Relaxed structures: Im-3m Na(110) on Pmmn Cu3Sn(001)

9 cells of Na(110) on 5 of Cu3Sn(001), with [1-1-3] along [110]; the film is strained by +4.9% and +0.0% in the plane and −1.3% along its normal. The learned potential PET-MAD placed the film on the substrate, for up to three pairs of terminations. DFT then relaxed up to 6 Å on each side of the interface, with the rest of the substrate held and the rest of the film rigid, and the same atoms of each slab alone.

The interface (Cu90Na36Sn30), relaxed in r2SCAN+rVV10:
156
Lattice="4.282 5.4595 0 -12.8459 10.9189 0 0 0 38.4" pbc="T T F"
Sn -6.424 5.46 7.374
Sn -2.142 5.46 7.374
Sn 2.14 5.46 7.374
Sn -10.706 10.92 7.374
Sn -6.424 10.92 7.374
Cu -2.141 2.728 7.777
Cu 2.141 2.728 7.777
Cu -6.423 8.188 7.777
Cu -2.141 8.188 7.777
Cu -6.423 13.647 7.777
Cu 0.002 1.388 8.297
Cu -4.282 4.071 8.3
Cu 0 4.071 8.3
Cu -4.28 6.847 8.297
Cu 0.002 6.847 8.297
Cu -8.564 9.53 8.3
Cu -4.282 9.53 8.3
Cu -8.562 12.307 8.297
Cu -4.28 12.307 8.297
Cu -8.564 14.99 8.3
Cu -2.141 4.147 9.82
Cu 2.141 4.147 9.82
Cu -6.423 6.771 9.821
Cu -2.141 6.772 9.821
Cu 2.141 6.771 9.821
Cu -10.705 9.606 9.82
Cu -6.423 9.606 9.82
Cu -2.141 9.606 9.82
Cu -10.705 12.231 9.821
Cu -6.423 12.231 9.821
Cu -0.001 0.001 10.442
Cu -4.283 5.46 10.442
Cu -0.001 5.46 10.442
Cu -8.565 10.92 10.442
Cu -4.283 10.92 10.442
Sn 0.002 2.73 10.676
Sn -8.562 8.189 10.676
Sn -4.28 8.189 10.676
Sn 0.002 8.189 10.676
Sn -8.562 13.649 10.676
Sn -6.423 5.459 12.179
Sn -2.141 5.46 12.179
Sn 2.141 5.46 12.179
Sn -10.705 10.919 12.179
Sn -6.423 10.919 12.179
Cu -2.141 2.73 12.365
Cu 2.141 2.73 12.365
Cu -6.423 8.189 12.365
Cu -2.141 8.189 12.365
Cu -6.423 13.649 12.365
Cu 0 1.378 13.058
Cu -4.282 4.081 13.058
Cu 0 4.081 13.058
Cu -4.282 6.838 13.058
Cu 0 6.838 13.058
Cu -8.564 9.541 13.058
Cu -4.282 9.541 13.058
Cu -8.564 12.297 13.058
Cu -4.282 12.297 13.058
Cu -8.564 15 13.058
Cu -2.141 4.108 14.543
Cu 2.141 4.108 14.543
Cu -6.423 6.811 14.543
Cu -2.141 6.811 14.543
Cu 2.141 6.811 14.543
Cu -10.705 9.568 14.543
Cu -6.423 9.568 14.543
Cu -2.141 9.568 14.543
Cu -10.705 12.27 14.543
Cu -6.423 12.27 14.543
Cu -0.001 0.001 15.216
Cu -4.289 5.46 15.217
Cu -0.003 5.465 15.209
Cu -8.561 10.917 15.209
Cu -4.273 10.917 15.216
Sn 0.01 2.739 15.415
Sn -8.551 8.191 15.419
Sn -4.278 8.185 15.443
Sn -0.015 8.193 15.431
Sn -8.576 13.643 15.414
Sn -2.143 5.497 16.978
Sn 2.134 5.465 16.957
Sn -10.703 10.932 16.951
Sn -6.414 10.891 16.966
Sn -2.142 10.916 17.011
Cu -2.139 2.76 17.073
Cu -6.426 13.638 17.061
Cu 2.141 2.737 17.164
Cu -6.423 8.172 17.183
Cu -2.139 8.203 17.219
Cu 0.006 1.46 17.788
Cu -4.277 4.014 17.834
Cu 0.005 4.036 17.817
Cu -0.001 6.931 17.841
Cu -4.278 9.443 17.831
Cu -8.565 9.483 17.826
Cu -8.57 12.346 17.815
Cu -4.284 12.389 17.806
Cu -8.567 14.935 17.782
Cu -4.286 6.91 17.854
Cu 2.167 6.862 19.238
Cu -10.72 9.544 19.234
Cu -2.1 4.13 19.287
Cu 2.141 4.144 19.342
Cu -10.692 12.247 19.345
Cu -6.466 12.273 19.258
Cu -6.438 6.794 19.423
Cu -2.094 6.823 19.418
Cu -6.472 9.551 19.365
Cu -2.131 9.591 19.432
Cu -4.373 10.917 19.742
Cu 0.008 0.01 19.779
Cu -4.229 5.459 19.802
Cu 0.052 5.489 19.822
Cu -8.581 10.909 19.847
Sn 0.022 2.706 20.269
Sn -8.668 8.157 20.309
Sn -4.284 8.201 20.333
Sn -8.576 13.696 20.254
Sn 0.116 8.229 20.352
Na 2.284 6.168 22.014
Na -10.783 10.241 22.008
Na -1.516 4.608 22.16
Na -6.807 12.083 22.162
Na -3.574 10.949 22.322
Na -6.622 8.832 22.396
Na -4.606 5.78 22.529
Na -1.964 8.028 22.525
Na -10.673 13.63 22.491
Na -3.088 3.018 25.03
Na 0.346 1.333 25.198
Na -8.867 10.587 25.171
Na -8.39 14.182 25.162
Na 0.979 4.887 25.29
Na -5.051 12.408 25.27
Na -5.329 8.612 25.373
Na -2.292 6.519 25.509
Na -1.892 10.421 25.504
Na -0.861 4.038 28.228
Na -4.191 5.858 28.228
Na 2.945 5.858 28.228
Na -7.521 7.678 28.228
Na -0.385 7.678 28.228
Na -10.852 9.498 28.228
Na -3.715 9.498 28.228
Na -7.046 11.317 28.228
Na -10.376 13.137 28.228
Na 0.567 1.312 31.145
Na -2.764 3.132 31.145
Na 1.043 4.952 31.145
Na -2.288 6.772 31.145
Na -5.618 8.592 31.145
Na -8.949 10.412 31.145
Na -1.812 10.412 31.145
Na -5.142 12.231 31.145
Na -8.473 14.051 31.145

The strained slab of Im-3m Na(110) alone (Na36), relaxed in r2SCAN+rVV10:
36
Lattice="4.282 5.4595 0 -12.8459 10.9189 0 0 0 22.4" pbc="T T F"
Na -4.172 5.889 6.832
Na -7.505 7.702 6.844
Na -3.697 9.522 6.85
Na -0.84 4.064 6.851
Na 2.965 5.878 6.858
Na -0.356 7.703 6.861
Na -10.839 9.524 6.851
Na -7.031 11.339 6.85
Na -10.366 13.166 6.852
Na 0.585 1.329 9.728
Na -2.74 3.144 9.729
Na 1.052 4.97 9.73
Na -2.286 6.798 9.717
Na -5.606 8.614 9.724
Na -8.94 10.435 9.729
Na -1.786 10.43 9.718
Na -5.124 12.25 9.723
Na -8.461 14.07 9.724
Na -0.844 4.061 12.651
Na -4.175 5.881 12.651
Na 2.962 5.881 12.651
Na -7.505 7.701 12.651
Na -0.368 7.701 12.651
Na -10.835 9.521 12.651
Na -3.699 9.521 12.651
Na -7.029 11.34 12.651
Na -10.36 13.16 12.651
Na 0.583 1.335 15.568
Na -2.747 3.155 15.568
Na 1.059 4.975 15.568
Na -2.271 6.795 15.568
Na -5.602 8.615 15.568
Na -8.932 10.435 15.568
Na -1.795 10.435 15.568
Na -5.126 12.254 15.568
Na -8.456 14.074 15.568
